Relaxed point defects in Y2TeSiO4 (Pbcm)

Each is one defect in a periodic cell, named by the atoms that it adds and removes. Nearby atoms may have rearranged, and its site needn't be the most stable one. Unless it was free, the lattice is the bulk crystal's, which may come from another functional.

One interstitial H atom (HO64Si16Te16Y32, charge +1), loosely relaxed in r2SCAN:
129
Lattice="0 6.9875 -11.0592 0 6.9875 11.0592 12.2211 6.9875 0" pbc="T T T"
Y 0.685 7.202 -8.29
Te 2.501 9.791 -8.28
Y 5.426 10.701 -8.274
Te 9.742 13.312 -8.258
O 0.331 5.332 -6.817
O 5.79 8.825 -6.822
O 6.439 12.317 -6.817
O 11.908 15.827 -6.827
O 1.666 7.487 -5.881
O 4.449 10.976 -5.875
O 10.564 10.966 -5.882
O 7.774 14.462 -5.88
Y 9.856 15.657 -5.609
Y 2.376 5.244 -5.531
Si 0.697 8.746 -5.52
Y 3.744 8.733 -5.524
Si 6.812 8.723 -5.527
Si 5.425 12.23 -5.515
Y 8.486 12.196 -5.531
Si 11.536 12.221 -5.516
O 4.432 6.503 -5.176
O 1.684 9.992 -5.15
O 7.79 9.974 -5.164
O 10.562 13.475 -5.153
O 0.333 5.148 -4.219
O 5.802 8.632 -4.222
O 6.449 12.139 -4.219
O 11.897 15.657 -4.222
Y 0.677 3.301 -2.758
Te 3.611 4.203 -2.757
Y 5.449 6.781 -2.759
Te 2.508 7.67 -2.759
Te 8.661 7.696 -2.76
Y 0.763 10.252 -2.757
Y 6.786 10.269 -2.757
Te 3.639 11.183 -2.756
Te 9.705 11.195 -2.759
Y 5.457 13.768 -2.759
Y 11.549 13.775 -2.758
Te 8.654 14.778 -2.76
H 10.257 17.022 -2.747
O 0.333 5.148 -1.296
O 6.429 5.16 -1.271
O 5.801 8.63 -1.294
O 11.91 8.658 -1.29
O 0.306 12.119 -1.313
O 6.448 12.14 -1.295
O 5.786 15.639 -1.293
O 11.899 15.654 -1.292
O 1.684 9.99 -0.363
O 7.789 9.974 -0.355
O 4.448 13.483 -0.359
O 10.56 13.474 -0.363
O 7.798 16.974 -0.358
O 1.686 3.001 -0.342
O 4.429 6.502 -0.336
O 10.56 6.504 -0.315
Si 0.704 1.752 0.011
Y 2.376 5.244 0.017
Si 5.407 5.251 0.019
Si 0.698 8.744 0.007
Y 3.744 8.731 0.009
Si 6.813 8.721 0.01
Y 9.859 8.709 0.017
Y 2.376 12.222 0.02
Si 5.425 12.231 0.002
Y 8.486 12.198 0.017
Si 11.536 12.221 0
Y 3.743 15.717 0.026
Si 6.813 15.727 -0.002
Si 11.518 19.205 -0.005
Y 8.465 5.193 0.149
Y 9.856 15.657 0.092
O 10.526 17.945 0.292
O 4.435 3.992 0.375
O 1.668 7.487 0.368
O 7.791 7.473 0.383
O 4.449 10.975 0.362
O 10.563 10.967 0.365
O 1.666 14.461 0.366
O 7.777 14.463 0.362
O 0.331 5.333 1.302
O 6.417 5.339 1.329
O 5.792 8.823 1.306
O 11.905 8.827 1.309
O 0.315 12.288 1.296
O 6.44 12.318 1.303
O 5.796 15.824 1.3
O 11.907 15.826 1.312
Y 11.578 10.698 2.749
Te 9.742 13.315 2.744
Te 3.616 6.303 2.791
Y 0.687 7.202 2.776
Y 6.768 7.216 2.794
Te 2.5 9.791 2.765
Te 8.608 9.833 2.773
Y 5.427 10.7 2.759
Te 3.617 13.291 2.757
Y 6.768 14.204 2.753
Te 8.607 16.823 2.766
Y 11.578 17.685 2.795
O 0.316 5.301 4.249
O 5.795 8.837 4.243
O 6.418 12.325 4.216
O 11.906 15.815 4.234
O 1.665 7.474 5.179
O 4.436 10.98 5.172
O 7.787 14.46 5.155
O 10.527 10.957 5.251
Y 8.465 12.18 5.398
Y 2.376 5.234 5.527
Si 0.704 8.741 5.533
Y 3.744 8.73 5.517
Si 6.812 8.74 5.545
Si 5.407 12.238 5.526
Si 11.519 12.215 5.55
Y 9.858 15.696 5.523
O 4.451 6.497 5.906
O 1.685 9.99 5.886
O 7.798 9.987 5.898
O 10.56 13.49 5.86
O 5.787 8.652 6.837
O 6.43 12.146 6.817
O 11.909 15.645 6.833
O 0.306 5.131 6.859
Te 2.515 7.701 8.3
Y 6.699 10.289 8.302
Te 9.528 11.568 8.301
Y 11.65 13.818 8.302

One interstitial H atom (HO64Si16Te16Y32, charge -1), relaxed in r2SCAN:
129
Lattice="0 6.9875 -11.0592 0 6.9875 11.0592 12.2211 6.9875 0" pbc="T T T"
Y 0.641 7.183 -8.311
Te 2.501 9.808 -8.295
Y 5.45 10.692 -8.308
Te 9.69 13.228 -8.255
O 0.325 5.307 -6.815
O 5.79 8.832 -6.828
O 6.438 12.302 -6.825
O 11.897 15.819 -6.812
O 1.676 7.482 -5.879
O 4.434 10.968 -5.878
O 10.55 10.964 -5.863
O 7.775 14.463 -5.888
Y 2.378 5.243 -5.537
Si 0.697 8.735 -5.522
Y 3.738 8.737 -5.53
Si 6.807 8.738 -5.53
Si 5.418 12.217 -5.53
Y 8.488 12.229 -5.504
Si 11.535 12.212 -5.51
Y 9.861 15.726 -5.543
O 4.459 6.507 -5.191
O 1.676 9.988 -5.162
O 7.786 9.988 -5.172
O 10.568 13.477 -5.16
O 0.338 5.142 -4.217
O 5.791 8.647 -4.23
O 6.435 12.127 -4.227
O 11.905 15.628 -4.218
Te 3.662 4.208 -2.819
Y 5.454 6.776 -2.773
Te 2.503 7.676 -2.77
Te 8.617 7.688 -2.767
Y 0.667 10.268 -2.754
Y 6.797 10.262 -2.753
Te 9.726 11.174 -2.755
Y 5.448 13.75 -2.769
Y 11.555 13.747 -2.761
Te 8.615 14.677 -2.778
Y 0.735 3.249 -2.707
Te 3.628 11.144 -2.748
O 0.335 5.125 -1.257
O 6.449 5.159 -1.297
O 5.793 8.631 -1.297
O 6.433 12.135 -1.296
O 0.329 12.161 -1.288
O 5.797 15.619 -1.305
O 11.91 15.627 -1.291
O 11.907 8.78 -1.197
O 1.923 2.919 -0.622
O 4.436 6.486 -0.359
O 10.535 6.48 -0.373
O 1.661 10.018 -0.355
O 7.771 9.988 -0.356
O 4.44 13.475 -0.364
O 10.539 13.489 -0.388
O 7.78 16.972 -0.358
Y 2.387 5.206 0.006
Si 5.425 5.244 -0.003
Y 8.486 5.234 0.01
Si 0.712 8.741 0.007
Y 3.736 8.747 -0.01
Si 6.808 8.728 0.005
Y 9.869 8.712 0.019
Si 5.415 12.223 0.003
Y 8.482 12.221 0.01
Y 2.36 12.304 -0.012
Si 11.52 12.253 0.022
Y 3.728 15.707 -0.017
Si 6.808 15.714 -0.002
Y 9.857 15.717 -0.009
Si 11.526 19.222 0.008
Si 0.688 1.983 0.16
O 1.721 7.508 0.333
O 7.79 14.463 0.349
O 4.464 3.982 0.355
O 7.783 7.473 0.364
O 4.435 10.978 0.371
O 10.511 11.017 0.396
O 1.654 14.604 0.444
O 10.565 17.959 0.376
H 0.471 3.357 0.819
O 6.44 5.333 1.3
O 0.289 5.495 1.319
O 5.785 8.82 1.299
O 0.33 12.323 1.3
O 6.436 12.319 1.298
O 5.802 15.807 1.303
O 11.909 15.802 1.303
O 11.712 8.532 1.378
Y 11.624 10.626 2.633
Te 3.615 6.287 2.774
Y 0.667 7.202 2.806
Y 6.782 7.199 2.774
Te 2.502 9.785 2.776
Te 8.609 9.784 2.776
Y 5.442 10.696 2.768
Te 3.616 13.282 2.763
Te 9.721 13.258 2.783
Y 6.792 14.185 2.769
Te 8.618 16.75 2.76
Y 11.557 17.672 2.77
O 0.322 5.302 4.247
O 5.784 8.821 4.237
O 6.448 12.321 4.224
O 11.894 15.824 4.255
O 4.459 10.978 5.149
O 1.658 7.479 5.165
O 10.519 10.966 5.242
O 7.779 14.469 5.173
Y 3.742 8.736 5.531
Si 6.804 8.731 5.534
Si 5.429 12.234 5.521
Y 8.495 12.222 5.536
Si 11.521 12.21 5.538
Y 9.852 15.716 5.543
Y 2.363 5.253 5.563
Si 0.696 8.737 5.55
O 4.454 6.49 5.89
O 1.688 9.978 5.901
O 7.773 9.986 5.9
O 10.56 13.484 5.89
O 0.316 5.145 6.847
O 5.784 8.637 6.831
O 6.452 12.148 6.817
O 11.908 15.628 6.854
Te 2.489 7.594 8.27
Y 6.79 10.266 8.292
Te 9.727 11.181 8.325
Y 11.561 13.788 8.335

One interstitial H atom (HO64Si16Te16Y32, atomic moments summing to 0.7 μB), relaxed in r2SCAN:
129
Lattice="0 6.9875 -11.0592 0 6.9875 11.0592 12.2211 6.9875 0" pbc="T T T"
Y 0.681 7.198 -8.277
Te 2.499 9.797 -8.283
Y 5.437 10.689 -8.292
Te 9.727 13.288 -8.286
O 0.321 5.32 -6.82
O 5.783 8.817 -6.823
O 6.431 12.311 -6.825
O 11.896 15.801 -6.819
O 1.665 7.471 -5.883
O 4.442 10.965 -5.877
O 10.545 10.962 -5.885
O 7.77 14.453 -5.885
Y 2.361 5.231 -5.525
Si 0.691 8.725 -5.519
Y 3.736 8.721 -5.533
Si 6.803 8.73 -5.524
Si 5.413 12.224 -5.526
Y 8.479 12.212 -5.527
Si 11.521 12.214 -5.523
Y 9.847 15.708 -5.515
O 4.42 6.487 -5.174
O 1.671 9.977 -5.163
O 7.77 9.991 -5.173
O 10.547 13.469 -5.165
O 0.315 5.136 -4.222
O 5.789 8.625 -4.222
O 6.43 12.138 -4.225
O 11.895 15.618 -4.221
Y 0.666 3.275 -2.753
Te 3.603 4.175 -2.753
Y 5.413 6.757 -2.769
Te 2.495 7.674 -2.762
Y 6.75 10.285 -2.762
Te 3.612 11.168 -2.754
Te 9.703 11.172 -2.752
Y 11.547 13.75 -2.756
Y 5.435 13.763 -2.759
Te 8.606 14.658 -2.761
Te 8.686 7.797 -2.74
Y 0.67 10.255 -2.749
O 0.322 5.14 -1.288
O 6.449 5.163 -1.301
O 5.797 8.634 -1.3
O 11.903 8.641 -1.28
O 0.338 12.139 -1.28
O 6.433 12.136 -1.293
O 5.785 15.624 -1.295
O 11.905 15.608 -1.292
O 4.444 6.489 -0.36
O 1.669 9.978 -0.358
O 4.438 13.477 -0.353
O 10.55 13.473 -0.351
O 7.773 16.971 -0.354
O 1.679 2.998 -0.342
O 10.554 6.489 -0.341
O 7.779 9.988 -0.334
Si 0.702 1.745 0.015
Y 2.376 5.233 0.008
Si 5.427 5.241 -0.001
Y 8.492 5.214 0.036
Si 0.698 8.72 0.007
Y 3.743 8.726 0.002
Si 6.81 8.726 0.004
Y 2.377 12.222 0.019
Si 5.419 12.227 0.008
Y 8.484 12.221 0.012
Si 11.528 12.222 0.013
Y 3.741 15.718 0.007
Si 6.802 15.713 0.004
Y 9.853 15.722 -0.017
Si 11.537 19.216 0.015
Y 9.863 8.716 0.077
O 4.454 3.984 0.36
O 1.68 7.47 0.363
O 7.792 7.472 0.351
O 4.449 10.967 0.367
O 10.552 10.97 0.38
O 1.678 14.465 0.368
O 7.783 14.464 0.363
O 10.57 17.958 0.389
O 0.328 5.328 1.309
O 6.44 5.331 1.302
O 5.787 8.808 1.301
O 11.91 8.821 1.319
O 0.333 12.322 1.314
O 6.435 12.319 1.306
O 5.785 15.803 1.304
O 11.898 15.799 1.302
Te 3.618 6.281 2.767
Y 0.677 7.195 2.772
Y 6.776 7.197 2.777
Te 2.494 9.789 2.759
Te 8.598 9.791 2.788
Y 5.432 10.689 2.763
Y 11.554 10.695 2.791
Te 3.614 13.273 2.77
Te 9.73 13.289 2.778
Y 6.777 14.184 2.773
Te 8.602 16.783 2.756
Y 11.555 17.677 2.764
O 0.329 5.331 4.243
O 5.782 8.819 4.239
O 6.411 12.311 4.231
O 11.901 15.807 4.231
O 1.672 7.478 5.175
O 4.409 10.964 5.156
O 10.573 10.957 5.172
O 7.781 14.468 5.177
Y 2.372 5.229 5.53
Si 0.695 8.732 5.534
Y 3.733 8.727 5.527
Si 6.796 8.718 5.54
Si 5.388 12.213 5.525
Y 8.468 12.181 5.501
Si 11.532 12.219 5.546
Y 9.854 15.688 5.489
O 4.435 6.487 5.891
O 1.672 9.985 5.885
O 7.776 9.964 5.909
O 10.563 13.472 5.916
O 0.338 5.137 6.839
O 5.776 8.632 6.837
O 6.367 12.089 6.836
O 11.902 15.63 6.832
H 8.41 13.09 7.368
Te 2.5 7.688 8.302
Y 6.791 10.265 8.293
Te 9.761 11.13 8.33
Y 11.586 13.757 8.304
